Relaxed structures: Pm-3m ScAl3(110) on P63/mmc SrAgP(10-10)

6 cells of ScAl3(110) on 4 of SrAgP(10-10), with [001] along [0001]; the film is strained by +1.6% and +1.1% in the plane and −0.3% along its normal. The learned potential PET-MAD placed the film on the substrate, for up to three pairs of terminations. DFT then relaxed up to 6 Å on each side of the interface, with the rest of the substrate held and the rest of the film rigid, and the same atoms of each slab alone.

The interface (48 Ag, 72 Al, 48 P, 24 Sc and 48 Sr atoms), relaxed in r2SCAN+rVV10:
240
Lattice="0 8.2512 0 -17.5759 0 0 0 0 48" pbc="T T F"
Ag -15.378 6.186 6.657
Ag -10.984 6.186 6.657
Ag -6.59 6.186 6.657
Ag -2.196 6.186 6.657
P -13.18 6.184 7.639
P -8.787 6.184 7.639
P -4.393 6.184 7.639
P 0.001 6.184 7.639
Sr -15.375 0.007 8.969
Sr -10.981 0.007 8.969
Sr -6.587 0.007 8.969
Sr -2.193 0.007 8.969
Sr -15.378 4.12 8.967
Sr -10.985 4.12 8.967
Sr -6.59 4.12 8.967
Sr -2.196 4.12 8.967
P -13.182 2.064 10.068
P -8.789 2.064 10.068
P -4.394 2.064 10.068
P -0.001 2.064 10.068
Ag -13.184 6.186 10.17
Ag -8.79 6.186 10.17
Ag -4.396 6.186 10.17
Ag -0.002 6.186 10.17
Ag -15.377 2.063 11.431
Ag -10.983 2.063 11.431
Ag -6.589 2.063 11.431
Ag -2.195 2.063 11.431
P -15.381 6.192 11.432
P -10.987 6.192 11.432
P -6.593 6.192 11.432
P -2.199 6.192 11.432
Sr -13.182 0 12.696
Sr -8.788 0 12.696
Sr -4.394 0 12.696
Sr 0 0 12.696
Sr -13.182 4.126 12.696
Sr -8.788 4.126 12.696
Sr -4.394 4.126 12.696
Sr 0 4.126 12.696
P -15.379 2.063 13.965
P -10.985 2.063 13.965
P -6.591 2.063 13.965
P -2.197 2.063 13.965
Ag -15.379 6.188 13.965
Ag -10.985 6.188 13.965
Ag -6.591 6.188 13.965
Ag -2.197 6.188 13.965
Ag -13.182 2.063 15.233
Ag -8.788 2.063 15.233
Ag -4.394 2.063 15.233
Ag 0 2.063 15.233
P -13.182 6.188 15.233
P -8.788 6.188 15.233
P -4.394 6.188 15.233
P 0 6.188 15.233
Sr -15.379 0 16.502
Sr -10.985 0 16.502
Sr -6.591 0 16.502
Sr -2.197 0 16.502
Sr -15.379 4.126 16.502
Sr -10.985 4.126 16.502
Sr -6.591 4.126 16.502
Sr -2.197 4.126 16.502
P -13.182 2.063 17.77
P -8.788 2.063 17.77
P -4.394 2.063 17.77
P 0 2.063 17.77
Ag -13.182 6.188 17.77
Ag -8.788 6.188 17.77
Ag -4.394 6.188 17.77
Ag 0 6.188 17.77
Ag -15.379 2.063 19.038
Ag -10.985 2.063 19.038
Ag -6.591 2.063 19.038
Ag -2.197 2.063 19.038
P -15.379 6.188 19.038
P -10.985 6.188 19.038
P -6.591 6.188 19.038
P -2.197 6.188 19.038
Sr -13.182 0 20.307
Sr -8.788 0 20.307
Sr -4.394 0 20.307
Sr 0 0 20.307
Sr -13.182 4.126 20.307
Sr -8.788 4.126 20.307
Sr -4.394 4.126 20.307
Sr 0 4.126 20.307
P -15.379 2.063 21.575
P -10.985 2.063 21.575
P -6.591 2.063 21.575
P -2.197 2.063 21.575
Ag -15.379 6.188 21.575
Ag -10.985 6.188 21.575
Ag -6.591 6.188 21.575
Ag -2.197 6.188 21.575
Ag -13.182 2.063 22.844
Ag -8.788 2.063 22.844
Ag -4.394 2.063 22.844
Ag 0 2.063 22.844
P -13.182 6.188 22.844
P -8.788 6.188 22.844
P -4.394 6.188 22.844
P 0 6.188 22.844
Sr -15.379 0 24.112
Sr -10.985 0 24.112
Sr -6.591 0 24.112
Sr -2.197 0 24.112
Sr -15.379 4.126 24.112
Sr -10.985 4.126 24.112
Sr -6.591 4.126 24.112
Sr -2.197 4.126 24.112
Ag -17.553 6.227 25.298
Ag -4.417 6.228 25.296
P -4.391 2.026 25.401
P -0.005 2.028 25.402
P -13.206 2.055 25.415
P -8.763 2.054 25.417
Ag -13.145 6.21 25.404
Ag -8.827 6.209 25.404
Ag -10.985 2.085 26.634
P -2.198 6.136 26.56
Ag -2.198 1.889 26.698
Ag -15.368 2.073 26.725
Ag -6.603 2.07 26.731
P -15.364 6.155 26.656
P -6.609 6.153 26.653
P -10.985 6.238 26.771
Sr -4.344 4.244 27.629
Sr -0.057 4.243 27.636
Sr -17.421 8.078 27.823
Sr -4.554 8.076 27.817
Sr -8.75 4.163 27.949
Sr -13.168 0.003 28.032
Sr -13.221 4.169 27.951
Sr -8.803 8.246 28.034
P -2.204 0.831 29.081
P -10.992 2.238 29.142
P -15.866 2.221 29.251
P -6.084 2.216 29.258
Ag -3.586 2.641 30.098
Ag -0.774 2.609 30.107
Ag -13.945 2.567 30.934
Ag -7.973 2.605 30.954
Al -8.18 5.274 31.144
Sc -10.962 4.209 31.185
Al -13.75 5.238 31.17
Sc -10.969 0.702 31.259
Sc -16.581 4.395 31.329
Sc -5.347 4.406 31.34
Al -2.174 4.593 31.279
Al -2.168 0.378 31.395
Sc -16.615 0.613 31.358
Sc -5.295 0.617 31.354
Al -13.788 8.16 31.35
Al -8.142 8.19 31.354
Al -3.715 6.592 32.587
Al -0.633 6.59 32.582
Al -3.625 2.53 32.827
Al -0.72 2.526 32.829
Al -15.434 6.618 32.806
Al -12.272 6.606 32.843
Al -9.655 6.612 32.842
Al -6.494 6.629 32.8
Al -12.354 2.479 32.964
Al -9.579 2.473 32.964
Al -15.472 2.488 33.072
Al -6.441 2.485 33.078
Sc -2.174 0.379 34.209
Al -10.961 4.532 34.245
Al -16.839 4.57 34.243
Sc -13.897 4.571 34.23
Sc -8.027 4.571 34.216
Al -5.085 4.573 34.245
Sc -2.174 4.614 34.231
Al -16.842 0.423 34.259
Sc -13.902 0.408 34.267
Al -10.963 0.445 34.27
Sc -8.022 0.411 34.269
Al -5.08 0.422 34.26
Al -15.356 2.493 35.744
Al -12.436 2.496 35.709
Al -9.488 2.497 35.708
Al -6.569 2.494 35.744
Al -3.634 2.492 35.663
Al -0.716 2.491 35.663
Al -15.361 6.609 35.67
Al -12.42 6.605 35.673
Al -9.504 6.604 35.672
Al -6.565 6.609 35.668
Al -3.649 6.619 35.655
Al -0.699 6.618 35.654
Sc -16.822 0.426 37.143
Al -13.89 0.428 37.127
Sc -10.963 0.426 37.143
Al -8.031 0.428 37.127
Sc -5.104 0.426 37.143
Al -2.173 0.428 37.127
Sc -16.822 4.552 37.143
Al -13.89 4.553 37.127
Sc -10.963 4.552 37.143
Al -8.031 4.553 37.127
Sc -5.104 4.552 37.143
Al -2.173 4.553 37.127
Al -15.366 2.49 38.584
Al -12.417 2.49 38.582
Al -9.508 2.49 38.584
Al -6.559 2.49 38.582
Al -3.649 2.49 38.584
Al -0.7 2.49 38.582
Al -15.366 6.615 38.584
Al -12.417 6.615 38.582
Al -9.508 6.615 38.584
Al -6.559 6.615 38.582
Al -3.649 6.615 38.584
Al -0.7 6.615 38.582
Sc -13.893 0.427 39.976
Sc -8.034 0.427 39.976
Sc -2.175 0.427 39.976
Sc -13.893 4.553 39.976
Sc -8.034 4.553 39.976
Sc -2.175 4.553 39.976
Al -16.821 0.429 40.2
Al -10.962 0.429 40.2
Al -5.104 0.429 40.2
Al -16.821 4.554 40.2
Al -10.962 4.554 40.2
Al -5.104 4.554 40.2
Al -15.427 2.493 41.366
Al -12.356 2.492 41.369
Al -9.569 2.493 41.366
Al -6.498 2.492 41.369
Al -3.71 2.493 41.366
Al -0.639 2.492 41.369
Al -15.427 6.618 41.366
Al -12.356 6.617 41.369
Al -9.569 6.618 41.366
Al -6.498 6.617 41.369
Al -3.71 6.618 41.366
Al -0.639 6.617 41.369

The strained slab of Pm-3m ScAl3(110) alone (72 Al and 24 Sc atoms), relaxed in r2SCAN+rVV10:
96
Lattice="0 8.2512 0 -17.5759 0 0 0 0 23.04" pbc="T T F"
Sc -16.82 0.425 6.52
Al -13.89 0.426 6.525
Sc -10.961 0.425 6.52
Al -8.032 0.426 6.525
Sc -5.103 0.425 6.52
Al -2.173 0.426 6.524
Sc -16.82 4.551 6.52
Al -13.89 4.552 6.525
Sc -10.961 4.551 6.52
Al -8.032 4.552 6.525
Sc -5.103 4.551 6.52
Al -2.173 4.551 6.524
Al -15.351 2.488 7.903
Al -12.43 2.488 7.903
Al -9.492 2.488 7.904
Al -6.571 2.488 7.903
Al -3.634 2.488 7.903
Al -0.713 2.488 7.903
Al -15.351 6.614 7.904
Al -12.43 6.614 7.903
Al -9.493 6.614 7.904
Al -6.571 6.614 7.903
Al -3.634 6.614 7.903
Al -0.713 6.614 7.903
Al -16.819 0.425 9.401
Sc -13.89 0.425 9.432
Al -10.961 0.425 9.401
Sc -8.032 0.425 9.432
Al -5.102 0.425 9.401
Sc -2.173 0.425 9.432
Al -16.819 4.551 9.401
Sc -13.89 4.55 9.432
Al -10.961 4.551 9.401
Sc -8.032 4.551 9.432
Al -5.102 4.551 9.401
Sc -2.173 4.551 9.432
Al -15.365 2.487 10.814
Al -12.415 2.487 10.813
Al -9.507 2.487 10.814
Al -6.556 2.487 10.813
Al -3.648 2.487 10.814
Al -0.698 2.487 10.813
Al -15.365 6.613 10.814
Al -12.415 6.613 10.813
Al -9.507 6.613 10.814
Al -6.556 6.613 10.813
Al -3.648 6.613 10.814
Al -0.698 6.613 10.813
Sc -16.82 0.424 12.293
Al -13.889 0.425 12.278
Sc -10.961 0.424 12.293
Al -8.03 0.425 12.278
Sc -5.103 0.424 12.293
Al -2.171 0.425 12.278
Sc -16.82 4.549 12.293
Sc -10.961 4.549 12.293
Sc -5.103 4.549 12.293
Al -13.889 4.551 12.278
Al -8.03 4.551 12.278
Al -2.171 4.551 12.278
Al -15.365 2.487 13.734
Al -12.416 2.487 13.733
Al -9.506 2.487 13.734
Al -6.557 2.487 13.733
Al -3.647 2.487 13.734
Al -0.698 2.487 13.733
Al -15.365 6.613 13.734
Al -12.416 6.613 13.733
Al -9.506 6.613 13.734
Al -6.557 6.613 13.733
Al -3.647 6.613 13.734
Al -0.698 6.613 13.733
Sc -13.891 0.424 15.127
Sc -8.032 0.424 15.127
Sc -2.174 0.424 15.127
Sc -13.891 4.55 15.127
Sc -8.032 4.55 15.127
Sc -2.174 4.55 15.127
Al -16.82 0.426 15.35
Al -10.961 0.426 15.35
Al -5.102 0.426 15.35
Al -16.82 4.552 15.35
Al -10.961 4.552 15.35
Al -5.102 4.552 15.35
Al -15.426 2.49 16.517
Al -12.355 2.489 16.519
Al -9.567 2.49 16.517
Al -6.496 2.489 16.519
Al -3.708 2.49 16.517
Al -0.637 2.489 16.519
Al -15.426 6.616 16.517
Al -12.355 6.615 16.519
Al -9.567 6.616 16.517
Al -6.496 6.615 16.519
Al -3.708 6.616 16.517
Al -0.637 6.615 16.519

The interface (48 Ag, 72 Al, 48 P, 24 Sc and 48 Sr atoms), relaxed in r2SCAN+rVV10:
240
Lattice="0 8.2512 0 -17.5759 0 0 0 0 48" pbc="T T F"
Ag -15.378 6.186 6.583
Ag -10.984 6.186 6.583
Ag -6.59 6.186 6.583
Ag -2.196 6.186 6.583
P -13.18 6.184 7.566
P -8.787 6.184 7.566
P -4.393 6.184 7.566
P 0.001 6.184 7.566
Sr -15.375 0.007 8.896
Sr -10.981 0.007 8.896
Sr -6.587 0.007 8.896
Sr -2.193 0.007 8.896
Sr -15.378 4.12 8.894
Sr -10.985 4.12 8.894
Sr -6.59 4.12 8.894
Sr -2.196 4.12 8.894
P -13.182 2.064 9.995
P -8.789 2.064 9.995
P -4.394 2.064 9.995
P -0.001 2.064 9.995
Ag -13.184 6.186 10.096
Ag -8.79 6.186 10.096
Ag -4.396 6.186 10.096
Ag -0.002 6.186 10.096
Ag -15.377 2.063 11.358
Ag -10.983 2.063 11.358
Ag -6.589 2.063 11.358
Ag -2.195 2.063 11.358
P -15.381 6.192 11.358
P -10.987 6.192 11.358
P -6.593 6.192 11.358
P -2.199 6.192 11.358
Sr -13.182 0 12.623
Sr -8.788 0 12.623
Sr -4.394 0 12.623
Sr 0 0 12.623
Sr -13.182 4.126 12.623
Sr -8.788 4.126 12.623
Sr -4.394 4.126 12.623
Sr 0 4.126 12.623
P -15.379 2.063 13.891
P -10.985 2.063 13.891
P -6.591 2.063 13.891
P -2.197 2.063 13.891
Ag -15.379 6.188 13.891
Ag -10.985 6.188 13.891
Ag -6.591 6.188 13.891
Ag -2.197 6.188 13.891
Ag -13.182 2.063 15.16
Ag -8.788 2.063 15.16
Ag -4.394 2.063 15.16
Ag 0 2.063 15.16
P -13.182 6.188 15.16
P -8.788 6.188 15.16
P -4.394 6.188 15.16
P 0 6.188 15.16
Sr -15.379 0 16.428
Sr -10.985 0 16.428
Sr -6.591 0 16.428
Sr -2.197 0 16.428
Sr -15.379 4.126 16.428
Sr -10.985 4.126 16.428
Sr -6.591 4.126 16.428
Sr -2.197 4.126 16.428
P -13.182 2.063 17.697
P -8.788 2.063 17.697
P -4.394 2.063 17.697
P 0 2.063 17.697
Ag -13.182 6.188 17.697
Ag -8.788 6.188 17.697
Ag -4.394 6.188 17.697
Ag 0 6.188 17.697
Ag -15.379 2.063 18.965
Ag -10.985 2.063 18.965
Ag -6.591 2.063 18.965
Ag -2.197 2.063 18.965
P -15.379 6.188 18.965
P -10.985 6.188 18.965
P -6.591 6.188 18.965
P -2.197 6.188 18.965
Sr -13.182 0 20.233
Sr -8.788 0 20.233
Sr -4.394 0 20.233
Sr 0 0 20.233
Sr -13.182 4.126 20.233
Sr -8.788 4.126 20.233
Sr -4.394 4.126 20.233
Sr 0 4.126 20.233
P -15.379 2.063 21.502
P -10.985 2.063 21.502
P -6.591 2.063 21.502
P -2.197 2.063 21.502
Ag -15.379 6.188 21.502
Ag -10.985 6.188 21.502
Ag -6.591 6.188 21.502
Ag -2.197 6.188 21.502
Ag -13.182 2.063 22.77
Ag -8.788 2.063 22.77
Ag -4.394 2.063 22.77
Ag 0 2.063 22.77
P -13.182 6.188 22.77
P -8.788 6.188 22.77
P -4.394 6.188 22.77
P 0 6.188 22.77
Sr -15.379 0 24.039
Sr -10.985 0 24.039
Sr -6.591 0 24.039
Sr -2.197 0 24.039
Sr -15.379 4.126 24.039
Sr -10.985 4.126 24.039
Sr -6.591 4.126 24.039
Sr -2.197 4.126 24.039
P -13.182 2.082 25.272
P -8.771 2.07 25.319
P -4.394 2.09 25.316
P -0.017 2.07 25.319
Ag -13.182 6.093 25.29
Ag -8.784 6.119 25.308
Ag -4.394 6.111 25.296
Ag -0.004 6.12 25.308
Ag -15.38 2.204 26.505
Ag -10.983 2.207 26.506
Ag -6.588 2.176 26.591
Ag -2.201 2.173 26.591
P -15.383 6.19 26.63
P -10.981 6.19 26.63
P -6.592 6.179 26.64
P -2.196 6.179 26.64
Sr -13.181 8.211 27.554
Sr -4.396 8.192 27.632
Sr -17.565 8.209 27.687
Sr -8.8 8.21 27.685
Sr -4.394 4.204 27.999
Sr -13.182 4.254 28.047
Sr -17.569 4.243 28.067
Sr -8.793 4.244 28.072
P -15.305 2.207 28.975
P -11.058 2.211 28.977
P -6.59 2.166 29.122
P -2.192 2.172 29.123
Ag -13.182 1.252 30.206
Ag -17.404 1.515 30.286
Ag -8.958 1.514 30.284
Ag -4.384 1.232 30.37
Al -14.786 3.318 31.201
Al -11.589 3.32 31.203
Al -5.918 3.471 31.17
Al -2.879 3.478 31.17
Al -8.802 7.439 31.361
Al -2.991 7.444 31.355
Al 0.001 7.439 31.36
Al -5.803 7.453 31.358
Al -14.726 7.628 31.419
Al -11.648 7.625 31.419
Al -8.777 3.609 31.618
Al -0.024 3.611 31.615
Al -4.4 5.402 32.501
Al -16.076 5.509 32.602
Al -10.299 5.508 32.603
Al -16.143 1.371 32.73
Al -10.233 1.37 32.728
Sc -13.188 5.407 32.712
Sc -7.311 1.355 32.82
Sc -1.491 1.355 32.816
Sc -7.286 5.497 32.828
Sc -1.513 5.496 32.831
Al -4.403 1.4 32.88
Sc -13.187 1.366 32.96
Al -14.684 3.424 34.2
Al -11.693 3.424 34.2
Al -5.859 3.409 34.208
Al -2.942 3.408 34.207
Al -14.648 7.52 34.223
Al -11.729 7.52 34.223
Al -17.564 7.556 34.192
Al -8.811 7.555 34.192
Al -5.834 7.556 34.217
Al -2.967 7.556 34.215
Al -8.765 3.421 34.283
Al -0.035 3.42 34.282
Al -13.188 5.479 35.624
Sc -4.4 5.47 35.633
Al -7.327 1.345 35.663
Al -1.473 1.344 35.661
Sc -16.111 1.36 35.666
Al -13.188 1.353 35.693
Sc -10.264 1.36 35.665
Sc -4.4 1.37 35.701
Sc -16.108 5.484 35.652
Sc -10.268 5.484 35.652
Al -7.326 5.488 35.656
Al -1.474 5.488 35.656
Al -14.66 3.423 37.133
Al -11.716 3.422 37.133
Al -8.802 3.423 37.133
Al -5.857 3.422 37.133
Al -2.943 3.423 37.133
Al 0.002 3.422 37.133
Al -14.66 7.548 37.133
Al -11.716 7.548 37.133
Al -8.802 7.548 37.133
Al -5.857 7.548 37.133
Al -2.943 7.548 37.133
Al 0.002 7.548 37.133
Sc -13.19 1.36 38.506
Sc -7.332 1.36 38.506
Sc -1.473 1.36 38.506
Sc -13.19 5.486 38.506
Sc -7.332 5.486 38.506
Sc -1.473 5.486 38.506
Al -16.117 1.363 38.573
Al -10.258 1.363 38.573
Al -4.4 1.363 38.573
Al -16.117 5.489 38.573
Al -10.258 5.489 38.573
Al -4.4 5.489 38.573
Al -14.635 3.424 40.063
Al -11.741 3.425 40.062
Al -8.776 3.424 40.063
Al -5.882 3.425 40.062
Al -2.917 3.424 40.063
Al -0.024 3.425 40.062
Al -14.635 7.55 40.063
Al -8.776 7.55 40.063
Al -2.917 7.55 40.063
Al -11.741 7.551 40.062
Al -5.882 7.551 40.062
Al -0.024 7.551 40.062
Sc -16.119 1.362 41.445
Al -13.187 1.362 41.42
Sc -10.261 1.362 41.445
Al -7.328 1.362 41.42
Sc -4.402 1.362 41.445
Al -1.469 1.362 41.42
Sc -16.119 5.488 41.445
Al -13.187 5.488 41.42
Sc -10.261 5.488 41.445
Al -7.328 5.488 41.42
Sc -4.402 5.488 41.445
Al -1.469 5.488 41.42

The strained slab of Pm-3m ScAl3(110) alone (72 Al and 24 Sc atoms), relaxed in r2SCAN+rVV10:
96
Lattice="0 8.2512 0 -17.5759 0 0 0 0 23.04" pbc="T T F"
Al -17.52 3.424 6.523
Al -14.713 3.424 6.524
Al -11.661 3.424 6.524
Al -8.854 3.424 6.524
Al -5.803 3.424 6.522
Al -2.996 3.424 6.524
Al -17.52 7.55 6.523
Al -14.713 7.55 6.524
Al -11.661 7.55 6.523
Al -8.854 7.55 6.524
Al -5.803 7.55 6.523
Al -2.996 7.549 6.523
Al -16.116 1.361 7.681
Al -10.258 1.361 7.681
Al -4.399 1.361 7.682
Al -16.116 5.487 7.681
Al -10.258 5.487 7.681
Al -4.399 5.487 7.681
Sc -13.187 1.361 7.899
Sc -7.328 1.361 7.899
Sc -1.47 1.361 7.899
Sc -13.187 5.486 7.899
Sc -7.328 5.486 7.899
Sc -1.47 5.486 7.899
Al -17.566 3.423 9.301
Al -14.666 3.424 9.301
Al -11.707 3.424 9.301
Al -8.807 3.423 9.301
Al -5.849 3.423 9.301
Al -2.949 3.423 9.3
Al -17.566 7.549 9.301
Al -14.666 7.549 9.301
Al -11.707 7.549 9.301
Al -8.807 7.549 9.301
Al -5.849 7.549 9.301
Al -2.948 7.549 9.301
Sc -16.115 1.36 10.746
Al -13.186 1.36 10.727
Sc -10.257 1.36 10.746
Al -7.327 1.36 10.727
Sc -4.398 1.36 10.746
Al -1.469 1.36 10.727
Sc -16.115 5.486 10.746
Al -13.186 5.486 10.727
Sc -10.257 5.486 10.746
Al -7.328 5.486 10.727
Sc -4.398 5.486 10.746
Al -1.469 5.486 10.727
Al -17.572 3.422 12.208
Al -14.658 3.423 12.208
Al -11.713 3.422 12.208
Al -8.799 3.423 12.208
Al -5.854 3.422 12.208
Al -2.941 3.423 12.208
Al -17.572 7.548 12.208
Al -14.658 7.548 12.208
Al -11.713 7.548 12.208
Al -8.799 7.548 12.208
Al -5.854 7.548 12.208
Al -2.941 7.548 12.208
Al -16.115 1.363 13.648
Sc -13.188 1.36 13.581
Al -10.256 1.363 13.648
Sc -7.329 1.36 13.581
Al -4.397 1.363 13.648
Sc -1.471 1.36 13.581
Al -16.115 5.489 13.648
Sc -13.188 5.486 13.581
Al -10.256 5.489 13.648
Sc -7.329 5.486 13.581
Al -4.397 5.489 13.648
Sc -1.471 5.486 13.581
Al -14.632 3.424 15.138
Al -11.738 3.425 15.137
Al -8.774 3.424 15.138
Al -5.88 3.425 15.137
Al -2.915 3.424 15.138
Al -0.021 3.425 15.137
Al -14.632 7.55 15.138
Al -8.774 7.55 15.138
Al -2.915 7.55 15.138
Al -11.738 7.551 15.137
Al -5.88 7.551 15.137
Al -0.021 7.551 15.137
Sc -16.117 1.362 16.52
Al -13.184 1.362 16.495
Sc -10.258 1.362 16.52
Al -7.326 1.362 16.495
Sc -4.4 1.362 16.52
Al -1.467 1.362 16.495
Sc -16.117 5.488 16.52
Al -13.184 5.488 16.495
Sc -10.258 5.488 16.52
Al -7.326 5.488 16.495
Sc -4.4 5.488 16.52
Al -1.467 5.488 16.495
